Relaxed structures from a DFT study of a C vacancy near the interface of SiO2 on 4H-SiC(11-20)

They can include metastable forms and reference structures, such as a clean host or a free molecule. Learned potentials proposed many of the starting structures, and made any amorphous part.

A periodic cell (C79H4O57Si106, charge +1, net moment 1 μB), relaxed in r2SCAN:
246
Lattice="10.6618 0 0 0 10.0772 0 0.455 0.5969 26.1351" pbc="T T T"
C 8.134 2.116 0.519
C 2.821 2.066 0.612
C 4.552 7.098 0.632
Si 6.365 7.625 0.649
C 6.509 9.512 0.581
Si 2.846 0.193 0.7
Si 8.222 0.214 0.674
Si 1.025 2.624 0.749
Si 4.586 5.192 0.706
Si 6.354 2.728 0.764
C 0.942 4.526 0.758
C 6.353 4.603 0.806
Si 9.936 5.346 0.8
C 10.039 7.236 0.76
Si 1.116 7.758 0.842
O 1.202 9.57 1.034
Si 9.036 2.727 2.139
Si 5.514 0.159 2.158
Si 3.718 2.686 2.205
C 3.693 4.576 2.231
C 7.277 7.111 2.218
Si 3.733 7.721 2.241
Si 9.046 7.773 2.25
C 3.725 9.627 2.204
C 9.082 9.662 2.223
Si 0.166 0.19 2.34
C 0.155 2.042 2.256
C 5.485 2.048 2.253
C 9.045 4.616 2.274
Si 1.917 5.194 2.264
Si 7.263 5.224 2.307
C 1.965 7.102 2.313
C 2.821 2.072 3.749
C 8.158 2.093 3.72
C 6.396 9.622 3.721
Si 2.844 0.182 3.779
Si 8.165 0.204 3.769
Si 1.045 2.7 3.803
Si 6.373 2.69 3.788
C 1.038 4.584 3.803
C 6.365 4.58 3.811
Si 4.593 5.209 3.785
Si 9.924 5.22 3.815
C 4.619 7.109 3.765
C 9.929 7.124 3.785
Si 1.049 7.727 3.832
Si 6.393 7.736 3.768
C 1.063 9.619 3.811
Si 0.156 0.182 5.349
Si 5.497 0.177 5.296
C 0.152 2.074 5.326
C 5.488 2.068 5.316
Si 3.711 2.695 5.31
Si 9.037 2.704 5.303
C 3.706 4.583 5.318
C 9.036 4.59 5.334
Si 1.933 5.211 5.344
Si 7.258 5.216 5.343
C 1.941 7.106 5.342
C 7.267 7.113 5.309
Si 3.719 7.731 5.316
Si 9.04 7.742 5.329
C 3.722 9.62 5.302
C 9.04 9.635 5.308
C 2.816 2.071 6.839
C 8.147 2.076 6.841
C 4.601 7.109 6.844
C 6.374 9.624 6.837
Si 2.823 0.178 6.855
Si 8.148 0.182 6.855
Si 1.038 2.698 6.876
Si 6.37 2.696 6.866
C 1.041 4.585 6.872
C 6.371 4.584 6.869
Si 4.596 5.214 6.865
Si 9.926 5.218 6.873
C 9.93 7.115 6.858
Si 1.046 7.735 6.879
Si 6.376 7.736 6.854
C 1.045 9.624 6.867
C 5.477 2.071 8.398
C 10.806 2.075 8.41
Si 3.699 2.694 8.39
Si 9.03 2.699 8.398
C 3.706 4.582 8.395
C 9.037 4.587 8.398
Si 1.931 5.215 8.415
Si 7.261 5.217 8.408
C 1.934 7.111 8.403
C 7.265 7.112 8.385
Si 3.711 7.733 8.387
Si 9.04 7.738 8.401
C 3.704 9.621 8.386
C 9.032 9.627 8.389
Si 0.147 10.258 8.411
Si 5.479 10.254 8.39
C 2.803 2.066 9.912
C 8.135 2.074 9.931
C 1.042 4.585 9.95
C 6.373 4.584 9.942
Si 4.598 5.212 9.939
Si 9.929 5.217 9.937
C 4.604 7.105 9.907
C 9.935 7.113 9.929
Si 1.044 7.738 9.944
Si 6.379 7.736 9.926
C 1.028 9.629 9.944
C 6.361 9.625 9.926
Si 2.806 10.251 9.932
Si 8.137 10.256 9.932
Si 1.028 2.698 9.964
Si 6.359 2.695 9.951
Si 3.681 2.688 11.449
Si 3.714 7.721 11.44
C 5.457 2.074 11.491
C 10.785 2.088 11.521
Si 9.015 2.7 11.477
C 3.707 4.57 11.47
C 9.045 4.587 11.466
Si 1.94 5.218 11.492
Si 7.268 5.215 11.479
C 1.939 7.112 11.469
C 7.289 7.112 11.45
Si 9.06 7.743 11.473
C 3.689 9.611 11.466
C 9.018 9.63 11.466
Si 5.454 10.26 11.469
Si 10.793 10.266 11.491
C 2.745 2.042 12.925
C 4.656 7.043 12.908
C 8.095 2.055 13.006
C 6.386 4.578 13.031
Si 4.605 5.166 13.018
Si 9.957 5.239 12.987
C 9.959 7.121 13.016
Si 6.391 7.746 12.964
Si 1.078 7.751 13.024
C 1.006 9.628 13.024
C 6.314 9.637 13
Si 2.772 10.241 13.004
Si 8.092 10.235 13.002
Si 1.028 2.733 13.079
Si 6.341 2.696 13.054
C 1.088 4.629 13.061
Si 3.857 7.687 14.405
Si 3.574 2.6 14.454
Si 8.981 2.738 14.459
C 9.041 4.617 14.495
Si 7.29 5.305 14.515
C 2.077 7.213 14.54
C 7.266 7.165 14.51
Si 9.025 7.71 14.545
C 3.726 9.528 14.494
C 8.994 9.565 14.482
Si 10.703 10.226 14.529
C 5.363 2.047 14.582
C 10.727 2.044 14.604
C 3.728 4.505 14.6
Si 1.996 5.333 14.614
Si 5.454 10.229 14.596
H 8.5 9.944 15.386
H 2.871 2.085 15.644
O 4.753 7.26 15.739
O 0.965 5.06 15.841
O 3.064 9.48 15.822
O 6.201 9.466 15.849
O 5.468 2.701 15.897
O 6.432 5.014 15.877
Si 10.019 5.319 15.935
O 9.703 6.93 15.87
O 0.565 9.474 15.881
O 8.452 2.344 15.98
O 0.341 2.433 16.014
Si 4.983 4.294 16.006
Si 6.287 7.817 15.972
Si 1.784 8.411 15.969
Si 9.685 2.807 16.962
O 9.605 4.428 17.239
O 1.643 7.597 17.348
O 4.326 4.623 17.436
O 6.911 7.467 17.43
O 9.677 2.063 18.364
Si 1.685 7.758 18.948
Si 7.101 8.117 18.907
Si 4.508 4.257 18.989
O 8.548 8.856 18.982
O 5.796 9.062 19.121
O 3.264 7.98 19.247
O 3.995 2.767 19.263
O 6.075 4.311 19.361
O 0.582 8.88 19.359
O 3.61 10.392 19.614
O 1.339 6.428 19.819
Si 4.352 9.005 19.841
Si 9.283 2.084 19.925
O 3.681 5.255 19.932
Si 9.784 9.176 19.997
O 7.728 2.426 20.148
O 7.085 7.067 20.13
Si 3.258 1.728 20.222
O 1.676 2.024 20.233
O 9.65 0.627 20.477
Si 6.84 3.672 20.634
O 10.112 3.17 20.787
Si 2.397 5.686 20.804
Si 0.951 2.97 21.321
O 7.683 4.856 21.325
O 9.656 8.346 21.376
O 4.57 8.645 21.407
O 1.674 4.404 21.462
Si 7.054 6.319 21.556
O 5.78 3.222 21.75
O 3.683 1.761 21.786
O 2.929 6.639 22.017
O 5.537 6.299 22.141
Si 4.338 7.365 22.363
Si 4.968 2.182 22.644
O 7.931 7.011 22.717
O 1.01 2.252 22.792
Si 8.888 8.295 22.782
O 5.873 0.896 22.969
O 8.016 9.597 23.149
Si 7.172 0.67 23.889
O 8.063 2.026 23.936
O 4.364 7.923 23.893
O 4.528 2.849 24.044
O 9.975 8.062 23.96
O 10.075 3.745 24.101
Si 0.878 3.073 24.168
O 2.227 3.984 24.364
O 7.625 4.562 24.434
Si 8.655 3.294 24.748
Si 3.65 3.637 25.12
Si 10.336 8.849 25.309
Si 3.963 8.386 25.366
O 6.497 10.439 25.363
O 4.322 5.066 25.538
Si 7.789 5.798 25.497
O 7.458 7.418 25.456
O 3.761 10.028 25.525
O 9.434 10.193 25.524
O 0.825 2.339 25.63
H 6.042 2.877 25.734
O 9.398 5.677 25.692
O 2.427 7.881 25.677
H 1.907 5.517 26.011

A periodic cell (C79H4O57Si106), relaxed in r2SCAN:
246
Lattice="10.6618 0 0 0 10.0772 0 0.455 0.5969 26.1351" pbc="T T T"
Si 6.628 7.651 0.423
C 8.139 2.129 0.545
C 2.814 2.082 0.619
C 4.573 7.132 0.612
C 6.489 9.583 0.612
Si 2.831 0.203 0.697
Si 8.227 0.243 0.705
C 0.904 4.533 0.74
Si 4.591 5.239 0.694
Si 1.018 2.634 0.752
Si 6.339 2.701 0.796
C 6.323 4.55 0.838
Si 9.884 5.357 0.793
C 10.031 7.231 0.803
Si 1.076 7.766 0.825
O 1.165 9.571 1.007
Si 5.494 0.163 2.139
Si 9.033 2.732 2.15
Si 3.712 2.706 2.206
C 3.675 4.594 2.221
Si 1.899 5.209 2.245
C 7.288 7.093 2.196
Si 3.747 7.727 2.199
C 3.702 9.636 2.204
Si 0.151 0.183 2.327
C 0.15 2.041 2.257
C 5.464 2.048 2.285
C 9.036 4.609 2.282
Si 7.252 5.22 2.294
C 1.956 7.112 2.291
Si 9.045 7.757 2.296
C 9.069 9.658 2.264
C 8.148 2.095 3.73
Si 6.387 7.729 3.719
C 6.383 9.62 3.712
Si 2.836 0.186 3.769
Si 8.15 0.203 3.777
C 2.812 2.079 3.752
Si 1.038 2.703 3.797
Si 6.361 2.698 3.793
C 1.03 4.588 3.797
C 6.354 4.585 3.814
Si 4.582 5.219 3.769
Si 9.917 5.222 3.813
C 4.608 7.116 3.754
C 9.936 7.122 3.821
Si 1.052 7.728 3.819
C 1.057 9.623 3.807
Si 0.148 0.184 5.338
Si 5.492 0.176 5.281
C 0.144 2.078 5.326
C 5.481 2.069 5.324
Si 3.705 2.7 5.303
Si 9.028 2.707 5.3
C 3.701 4.588 5.314
C 9.027 4.591 5.337
Si 1.928 5.216 5.331
Si 7.249 5.223 5.332
C 1.942 7.111 5.338
C 7.259 7.119 5.297
Si 3.719 7.735 5.298
Si 9.033 7.744 5.334
C 3.715 9.625 5.3
C 9.031 9.637 5.32
Si 2.819 0.181 6.845
C 2.81 2.076 6.839
C 8.141 2.079 6.845
C 4.598 7.114 6.839
Si 6.373 7.739 6.837
C 6.368 9.628 6.834
Si 8.142 0.186 6.854
Si 1.033 2.703 6.867
Si 6.364 2.7 6.862
C 1.036 4.59 6.868
C 6.366 4.589 6.868
Si 4.592 5.22 6.853
Si 9.921 5.223 6.866
C 9.927 7.119 6.866
Si 1.043 7.738 6.868
C 1.04 9.629 6.864
C 5.473 2.076 8.4
C 10.802 2.079 8.409
Si 3.695 2.699 8.382
Si 9.026 2.704 8.392
C 3.703 4.588 8.392
C 9.034 4.591 8.398
Si 1.928 5.221 8.405
Si 7.257 5.222 8.399
C 1.933 7.116 8.399
C 7.262 7.117 8.38
Si 3.709 7.737 8.376
Si 9.037 7.743 8.397
C 3.7 9.626 8.383
C 9.029 9.632 8.392
Si 5.476 10.259 8.38
Si 10.805 10.262 8.403
C 2.8 2.072 9.91
C 8.132 2.079 9.931
Si 6.356 2.701 9.945
C 1.041 4.591 9.946
C 6.371 4.59 9.939
Si 4.595 5.217 9.93
Si 9.927 5.223 9.93
C 4.602 7.111 9.903
C 9.934 7.118 9.93
Si 1.044 7.743 9.936
Si 6.377 7.741 9.916
C 1.026 9.635 9.941
C 6.359 9.631 9.923
Si 2.804 10.256 9.924
Si 8.135 10.261 9.928
Si 1.026 2.704 9.957
Si 3.679 2.694 11.443
C 7.29 7.119 11.445
Si 3.715 7.727 11.433
C 5.455 2.081 11.488
C 10.784 2.095 11.519
Si 9.013 2.706 11.47
C 3.706 4.576 11.466
C 9.044 4.594 11.463
Si 1.939 5.224 11.484
Si 7.267 5.222 11.471
C 1.94 7.118 11.465
Si 9.061 7.749 11.468
C 3.689 9.617 11.462
C 9.018 9.636 11.464
Si 5.454 10.266 11.461
Si 10.793 10.272 11.484
C 2.744 2.049 12.922
C 4.658 7.051 12.905
C 8.093 2.062 13.002
Si 6.34 2.704 13.047
C 6.387 4.586 13.027
Si 4.606 5.174 13.011
Si 9.957 5.246 12.98
C 9.962 7.128 13.012
Si 1.082 7.758 13.018
Si 6.393 7.753 12.957
C 1.007 9.634 13.02
C 6.314 9.645 12.994
Si 2.773 10.247 12.997
Si 8.093 10.242 12.997
Si 1.027 2.74 13.074
C 1.088 4.636 13.057
Si 3.574 2.609 14.447
Si 3.865 7.695 14.404
Si 8.98 2.746 14.452
C 9.042 4.626 14.489
Si 7.29 5.315 14.508
C 2.082 7.22 14.538
C 7.27 7.175 14.503
Si 9.029 7.716 14.537
C 3.728 9.536 14.488
C 8.995 9.572 14.478
Si 10.705 10.232 14.523
C 5.362 2.056 14.573
C 10.725 2.051 14.6
C 3.73 4.513 14.594
Si 1.998 5.34 14.608
Si 5.455 10.239 14.586
H 8.504 9.95 15.382
H 2.873 2.096 15.64
O 4.766 7.278 15.74
O 0.966 5.066 15.835
O 3.067 9.491 15.815
O 6.207 9.484 15.84
O 5.472 2.709 15.889
O 6.434 5.024 15.872
Si 10.021 5.325 15.928
O 9.708 6.936 15.863
O 0.567 9.481 15.876
O 0.334 2.439 16.014
O 8.446 2.354 15.97
Si 4.985 4.301 15.998
Si 6.303 7.837 15.969
Si 1.789 8.419 15.966
Si 9.674 2.815 16.958
O 9.603 4.436 17.232
O 1.654 7.609 17.345
O 4.325 4.626 17.425
O 6.963 7.505 17.414
O 9.647 2.069 18.356
Si 1.734 7.778 18.946
Si 7.144 8.102 18.92
Si 4.519 4.262 18.98
O 8.61 8.789 19.078
O 5.861 9.078 19.127
O 3.313 8.029 19.203
O 3.894 2.825 19.28
O 6.095 4.221 19.305
O 0.637 8.896 19.374
O 3.71 10.432 19.61
O 1.407 6.44 19.808
Si 4.41 9.022 19.838
Si 9.293 2.087 19.929
O 3.776 5.327 19.92
O 7.047 6.997 20.081
Si 9.857 9.175 20.064
Si 3.256 1.726 20.246
O 7.736 2.388 20.189
O 1.66 1.942 20.265
O 9.685 0.64 20.473
Si 6.832 3.642 20.624
O 10.137 3.195 20.748
Si 2.465 5.691 20.791
Si 0.965 2.963 21.308
O 7.673 4.827 21.298
O 1.752 4.372 21.382
O 4.6 8.64 21.394
Si 7.083 6.306 21.541
O 9.834 8.419 21.487
O 5.736 3.24 21.721
O 3.678 1.757 21.809
O 2.975 6.626 22.017
O 5.592 6.334 22.186
Si 4.37 7.38 22.385
O 8.068 6.98 22.598
Si 4.968 2.196 22.657
O 0.987 2.29 22.791
Si 8.954 8.293 22.831
O 5.913 0.938 22.953
O 7.971 9.546 23.122
Si 7.196 0.655 23.886
O 8.174 1.948 23.934
O 4.325 7.976 23.883
O 4.536 2.864 24.053
O 9.879 8.107 24.136
Si 0.884 3.093 24.181
O 10.086 3.781 24.157
O 2.239 3.995 24.35
O 7.598 4.419 24.428
Si 8.685 3.229 24.78
Si 3.654 3.653 25.131
O 7 7.116 25.168
Si 3.958 8.412 25.381
O 6.512 10.459 25.352
O 4.322 5.079 25.535
Si 7.655 5.68 25.454
O 3.777 10.069 25.522
O 0.844 2.343 25.628
O 2.369 7.995 25.629
Si 9.352 8.571 25.625
O 9.565 10.236 25.635
O 9.272 5.766 25.714
H 6.034 2.816 25.775
H 1.872 5.526 25.995

A periodic cell (C79H4O57Si106, charge -1, net moment 1 μB), relaxed in r2SCAN:
246
Lattice="10.6618 0 0 0 10.0772 0 0.455 0.5969 26.1351" pbc="T T T"
C 8.127 2.105 0.527
C 2.816 2.07 0.611
C 4.571 7.092 0.647
Si 1.036 7.762 0.613
C 6.512 9.504 0.588
Si 2.816 0.187 0.726
Si 8.235 0.192 0.675
Si 4.58 5.193 0.718
Si 6.373 7.615 0.662
Si 1.011 2.621 0.769
Si 6.347 2.715 0.778
C 0.908 4.507 0.764
C 6.34 4.587 0.819
Si 9.894 5.324 0.828
C 9.952 7.153 0.782
O 1.218 9.7 1.098
Si 5.508 0.152 2.158
Si 3.705 2.689 2.204
Si 9.02 2.719 2.159
C 3.67 4.581 2.23
Si 1.889 5.23 2.237
C 1.913 7.144 2.222
C 7.257 7.104 2.237
Si 3.692 7.729 2.232
Si 9.039 7.747 2.244
C 3.732 9.631 2.21
C 9.083 9.646 2.228
C 5.473 2.043 2.261
C 0.134 2.051 2.273
C 9.014 4.59 2.3
Si 7.247 5.219 2.321
Si 0.167 0.198 2.356
C 2.807 2.07 3.75
C 8.141 2.079 3.731
C 6.387 9.618 3.73
Si 2.832 0.168 3.778
Si 8.164 0.19 3.764
Si 1.029 2.711 3.801
Si 6.361 2.685 3.791
C 1.026 4.597 3.797
C 6.343 4.575 3.82
Si 4.571 5.214 3.782
Si 9.908 5.222 3.818
C 4.589 7.109 3.763
C 9.913 7.122 3.798
Si 1.039 7.736 3.782
Si 6.366 7.734 3.768
C 1.052 9.624 3.832
Si 0.144 0.184 5.343
Si 5.482 0.173 5.301
C 0.14 2.078 5.33
C 5.473 2.066 5.32
Si 3.696 2.694 5.305
Si 9.024 2.7 5.3
C 3.689 4.583 5.319
C 9.019 4.586 5.341
Si 1.917 5.221 5.332
Si 7.242 5.217 5.342
C 1.919 7.111 5.324
C 7.246 7.111 5.312
Si 3.694 7.737 5.302
Si 9.023 7.743 5.33
C 3.711 9.622 5.311
C 9.029 9.632 5.315
Si 2.815 0.178 6.85
C 2.801 2.072 6.841
C 8.132 2.07 6.844
C 4.583 7.11 6.844
Si 6.364 7.738 6.848
C 6.361 9.623 6.845
Si 8.135 0.169 6.852
Si 1.026 2.7 6.869
Si 6.354 2.693 6.862
C 1.03 4.587 6.871
C 6.355 4.582 6.873
Si 4.58 5.215 6.858
Si 9.913 5.22 6.869
C 9.915 7.112 6.862
Si 1.03 7.736 6.862
C 1.032 9.626 6.875
C 5.462 2.07 8.401
C 10.792 2.075 8.411
Si 3.686 2.693 8.382
Si 9.017 2.697 8.392
C 3.692 4.582 8.397
C 9.024 4.585 8.4
Si 1.918 5.218 8.405
Si 7.248 5.217 8.402
C 1.918 7.111 8.397
C 7.248 7.111 8.389
Si 3.693 7.735 8.382
Si 9.023 7.741 8.39
C 3.69 9.62 8.39
C 9.02 9.627 8.395
Si 5.463 10.254 8.38
Si 10.794 10.257 8.409
C 2.789 2.062 9.912
C 8.121 2.072 9.933
Si 6.346 2.694 9.943
C 1.029 4.584 9.949
C 6.362 4.582 9.942
Si 4.585 5.212 9.932
Si 9.916 5.217 9.93
C 4.59 7.103 9.907
C 9.921 7.112 9.931
Si 1.034 7.739 9.934
Si 6.364 7.736 9.921
C 1.014 9.629 9.949
C 6.347 9.625 9.931
Si 2.793 10.241 9.928
Si 8.127 10.255 9.927
Si 1.014 2.697 9.956
Si 3.668 2.685 11.442
Si 3.7 7.722 11.429
C 5.444 2.073 11.491
C 10.772 2.087 11.523
Si 9.002 2.698 11.469
C 3.695 4.568 11.47
C 9.033 4.586 11.467
Si 1.928 5.217 11.483
Si 7.255 5.215 11.471
C 1.925 7.11 11.469
C 7.276 7.11 11.45
Si 9.046 7.743 11.467
C 3.676 9.61 11.472
C 9.005 9.628 11.468
Si 5.441 10.257 11.468
Si 10.78 10.265 11.481
C 2.733 2.041 12.926
C 4.645 7.043 12.908
C 8.081 2.052 13.007
Si 6.326 2.693 13.048
C 6.374 4.576 13.03
Si 4.594 5.166 13.01
Si 9.945 5.238 12.979
C 9.948 7.12 13.015
Si 6.382 7.747 12.957
Si 1.067 7.751 13.017
C 0.995 9.627 13.026
C 6.304 9.635 13.004
Si 2.764 10.239 13.003
Si 8.081 10.229 12.999
Si 1.016 2.731 13.072
C 1.077 4.628 13.06
Si 3.563 2.6 14.447
Si 3.85 7.686 14.402
Si 8.968 2.736 14.453
C 9.031 4.616 14.492
Si 7.279 5.305 14.506
C 2.068 7.212 14.541
C 7.256 7.164 14.509
Si 9.015 7.709 14.536
C 3.715 9.527 14.498
C 8.984 9.565 14.485
Si 10.694 10.223 14.525
C 5.35 2.045 14.578
C 10.713 2.043 14.602
C 3.718 4.505 14.601
Si 1.985 5.331 14.606
Si 5.443 10.227 14.588
H 8.494 9.941 15.39
H 2.865 2.089 15.643
O 4.748 7.261 15.742
O 0.955 5.061 15.839
O 3.058 9.472 15.833
O 5.458 2.701 15.898
O 6.427 5.012 15.874
Si 10.009 5.32 15.924
O 9.693 6.93 15.868
O 0.558 9.476 15.883
O 6.19 9.468 15.851
O 8.441 2.348 15.98
O 0.33 2.433 16.016
Si 4.976 4.294 15.998
Si 6.284 7.82 15.969
Si 1.775 8.408 15.967
Si 9.674 2.813 16.957
O 9.596 4.433 17.235
O 4.337 4.629 17.437
O 6.921 7.477 17.428
O 1.631 7.598 17.352
O 9.663 2.076 18.363
Si 1.698 7.774 18.95
Si 7.125 8.121 18.908
Si 4.527 4.274 18.991
O 8.57 8.867 18.983
O 5.82 9.066 19.122
O 3.278 8.014 19.223
O 3.983 2.798 19.274
O 6.095 4.303 19.359
O 0.596 8.894 19.365
O 3.655 10.418 19.605
O 1.371 6.448 19.833
Si 4.374 9.019 19.838
Si 9.296 2.101 19.932
O 3.72 5.297 19.923
Si 9.799 9.187 20.015
O 7.124 7.069 20.126
Si 3.275 1.738 20.235
O 1.688 2.009 20.244
O 7.742 2.435 20.172
O 9.669 0.644 20.475
Si 6.849 3.683 20.651
O 10.141 3.191 20.77
Si 2.436 5.702 20.812
Si 0.973 2.974 21.327
O 7.705 4.865 21.321
O 1.718 4.403 21.433
O 9.674 8.367 21.389
O 4.581 8.652 21.397
Si 7.101 6.338 21.569
O 3.704 1.766 21.791
O 5.778 3.242 21.755
O 2.971 6.644 22.026
O 5.578 6.324 22.132
Si 4.377 7.383 22.381
Si 4.981 2.194 22.667
O 7.994 7.014 22.718
O 1.024 2.267 22.792
Si 8.935 8.316 22.826
O 5.891 0.912 22.968
O 8.01 9.599 23.134
Si 7.185 0.668 23.908
O 8.065 2.029 23.942
O 4.433 7.955 23.889
O 10.035 8.129 23.972
O 4.521 2.86 24.05
O 10.062 3.732 24.069
Si 0.872 3.085 24.18
O 2.229 3.989 24.352
O 7.602 4.551 24.432
Si 8.653 3.297 24.771
Si 3.642 3.644 25.142
Si 3.965 8.324 25.387
Si 10.465 8.892 25.353
O 6.492 10.424 25.362
O 4.33 5.07 25.534
Si 7.777 5.777 25.516
O 7.454 7.393 25.462
O 9.457 10.201 25.524
O 0.811 2.357 25.632
O 3.683 9.956 25.562
H 6.034 2.864 25.747
O 9.378 5.587 25.706
O 2.52 7.63 25.654
H 1.855 5.511 26.014

A periodic cell (C79H4O57Si106, charge -1, net moment 1 μB), relaxed in r2SCAN:
246
Lattice="10.6618 0 0 0 10.0772 0 0.455 0.5969 26.1351" pbc="T T T"
C 2.803 2.073 0.631
C 8.144 2.074 0.584
C 4.58 7.121 0.605
Si 2.814 0.199 0.715
C 0.854 4.507 0.723
Si 4.604 5.197 0.68
Si 9.786 5.283 0.707
Si 6.388 7.76 0.749
C 6.45 9.63 0.689
Si 8.21 0.204 0.762
Si 0.999 2.611 0.758
Si 6.345 2.729 0.786
C 6.321 4.568 0.796
C 9.983 7.183 0.775
Si 1.046 7.744 0.832
O 1.146 9.54 1.006
Si 5.46 0.217 2.193
Si 3.698 2.711 2.217
Si 9.011 2.719 2.169
C 3.647 4.599 2.213
Si 1.86 5.189 2.231
Si 3.706 7.731 2.238
C 3.687 9.635 2.214
C 0.133 2.03 2.267
C 5.453 2.078 2.301
C 8.997 4.602 2.266
Si 7.213 5.205 2.26
C 1.926 7.093 2.287
C 7.245 7.108 2.278
Si 9.023 7.745 2.305
C 9.056 9.629 2.289
Si 0.13 0.174 2.363
C 8.131 2.089 3.748
C 6.36 9.631 3.747
Si 2.813 0.169 3.786
Si 8.142 0.2 3.799
C 2.797 2.072 3.761
Si 1.02 2.695 3.804
Si 6.347 2.71 3.805
C 1.005 4.579 3.795
C 6.333 4.594 3.816
Si 4.557 5.215 3.772
Si 9.889 5.21 3.798
C 4.583 7.114 3.771
C 9.914 7.11 3.82
Si 1.039 7.726 3.827
Si 6.358 7.741 3.794
C 1.042 9.612 3.826
Si 0.126 0.184 5.341
Si 5.467 0.185 5.314
C 0.128 2.075 5.336
C 5.464 2.076 5.338
Si 3.687 2.698 5.311
Si 9.012 2.703 5.308
C 3.678 4.587 5.319
C 9.006 4.589 5.336
Si 1.904 5.212 5.332
Si 7.227 5.223 5.336
C 1.914 7.104 5.349
C 7.238 7.117 5.332
Si 3.685 7.742 5.308
Si 9.011 7.743 5.348
C 3.696 9.628 5.319
C 9.015 9.631 5.337
C 2.792 2.076 6.85
C 4.575 7.116 6.849
Si 2.803 0.182 6.857
Si 8.125 0.174 6.867
C 8.123 2.074 6.856
Si 1.016 2.7 6.873
Si 6.346 2.7 6.872
C 1.017 4.586 6.873
C 6.346 4.589 6.877
Si 4.572 5.221 6.857
Si 9.902 5.221 6.866
C 9.909 7.113 6.873
Si 1.022 7.738 6.876
Si 6.355 7.743 6.861
C 1.021 9.627 6.877
C 6.349 9.629 6.856
C 5.454 2.076 8.412
C 10.784 2.078 8.418
Si 3.677 2.698 8.388
Si 9.008 2.701 8.398
C 3.684 4.587 8.399
C 9.015 4.59 8.402
Si 1.909 5.221 8.407
Si 7.239 5.223 8.404
C 1.912 7.114 8.406
C 7.242 7.116 8.398
Si 3.686 7.74 8.386
Si 9.016 7.745 8.398
C 3.68 9.625 8.396
C 9.012 9.631 8.407
Si 5.453 10.26 8.389
Si 10.786 10.261 8.414
C 2.782 2.068 9.919
C 8.114 2.078 9.94
C 6.354 4.588 9.947
Si 4.578 5.218 9.934
Si 9.91 5.223 9.931
C 4.585 7.11 9.911
C 9.917 7.117 9.936
Si 1.029 7.745 9.94
Si 6.359 7.742 9.925
C 6.34 9.632 9.937
Si 2.786 10.248 9.932
Si 8.12 10.26 9.936
Si 1.008 2.702 9.96
Si 6.339 2.7 9.95
C 1.023 4.589 9.952
C 1.008 9.634 9.954
Si 3.662 2.693 11.446
Si 3.696 7.729 11.434
C 5.438 2.08 11.496
C 10.767 2.094 11.527
Si 8.997 2.705 11.473
C 3.689 4.575 11.473
C 9.028 4.593 11.469
Si 1.923 5.224 11.485
Si 7.25 5.222 11.473
C 1.922 7.117 11.472
C 7.274 7.118 11.453
Si 9.044 7.75 11.47
C 3.672 9.617 11.475
C 9.001 9.635 11.474
Si 5.436 10.265 11.47
Si 10.775 10.271 11.487
C 2.727 2.049 12.929
C 4.643 7.051 12.91
C 8.076 2.061 13.008
Si 6.322 2.703 13.049
C 6.371 4.585 13.033
Si 4.59 5.174 13.013
Si 9.942 5.246 12.98
C 9.947 7.128 13.017
Si 1.066 7.758 13.019
Si 6.379 7.755 12.958
C 0.992 9.634 13.03
C 6.3 9.644 13.004
Si 2.759 10.248 13.004
Si 8.078 10.239 13.003
Si 1.01 2.739 13.075
C 1.073 4.636 13.062
Si 3.559 2.609 14.45
Si 3.852 7.696 14.405
Si 8.964 2.746 14.452
C 9.028 4.626 14.492
Si 7.275 5.315 14.509
C 2.07 7.22 14.539
C 7.256 7.175 14.505
Si 9.014 7.718 14.536
C 3.713 9.537 14.494
C 8.982 9.573 14.488
Si 10.692 10.229 14.531
C 5.346 2.055 14.576
C 10.709 2.05 14.603
C 3.715 4.513 14.601
Si 1.984 5.341 14.607
Si 5.439 10.239 14.586
H 8.491 9.948 15.394
H 2.863 2.099 15.647
O 4.755 7.28 15.745
O 0.952 5.07 15.839
O 3.055 9.487 15.826
O 6.19 9.488 15.846
O 5.462 2.708 15.893
O 6.421 5.025 15.876
Si 10.007 5.331 15.925
O 9.693 6.94 15.866
O 0.556 9.476 15.887
O 0.323 2.447 16.015
O 8.433 2.36 15.976
Si 4.974 4.298 16
Si 6.292 7.841 15.964
Si 1.779 8.415 15.966
Si 9.664 2.827 16.954
O 9.59 4.447 17.233
O 1.663 7.588 17.34
O 4.323 4.616 17.434
O 6.967 7.513 17.404
O 9.647 2.087 18.354
Si 1.758 7.781 18.936
Si 7.168 8.101 18.907
Si 4.534 4.265 18.989
O 8.632 8.803 19.054
O 5.888 9.075 19.145
O 3.339 8.03 19.185
O 3.924 2.829 19.317
O 6.111 4.223 19.308
O 0.667 8.919 19.33
O 3.727 10.436 19.578
O 1.427 6.462 19.826
Si 4.426 9.029 19.832
Si 9.307 2.107 19.928
O 3.79 5.338 19.918
O 7.095 6.973 20.043
Si 9.889 9.199 20.023
O 7.75 2.389 20.199
Si 3.292 1.714 20.267
O 1.697 1.939 20.279
O 9.711 0.657 20.448
Si 6.835 3.637 20.634
O 10.167 3.204 20.742
Si 2.486 5.697 20.8
Si 0.991 2.961 21.314
O 7.681 4.815 21.303
O 1.776 4.373 21.381
O 9.898 8.46 21.448
O 4.583 8.671 21.397
Si 7.124 6.308 21.519
O 5.729 3.233 21.716
O 3.735 1.691 21.822
O 3.005 6.626 22.026
O 5.629 6.384 22.141
Si 4.395 7.398 22.382
O 8.176 6.969 22.509
Si 5.004 2.184 22.686
O 1.017 2.268 22.783
Si 9.01 8.298 22.779
O 5.991 0.966 23.002
O 7.956 9.469 23.128
Si 7.254 0.604 23.941
O 4.342 7.987 23.885
O 8.364 1.771 23.989
O 10.005 8.13 24.044
O 4.528 2.854 24.06
Si 0.895 3.054 24.188
O 10.102 3.726 24.164
O 2.237 3.967 24.349
O 7.537 4.105 24.466
Si 8.738 3.115 24.834
Si 3.646 3.636 25.146
Si 7.476 5.672 25.107
Si 3.942 8.419 25.375
O 6.519 10.462 25.405
O 4.269 5.082 25.54
Si 9.48 8.497 25.527
O 3.763 10.064 25.529
O 0.857 2.289 25.628
O 9.201 5.678 25.628
O 2.372 7.969 25.644
O 7.91 8.072 25.67
O 9.487 10.131 25.675
H 5.99 2.767 25.837
H 1.83 5.492 25.98
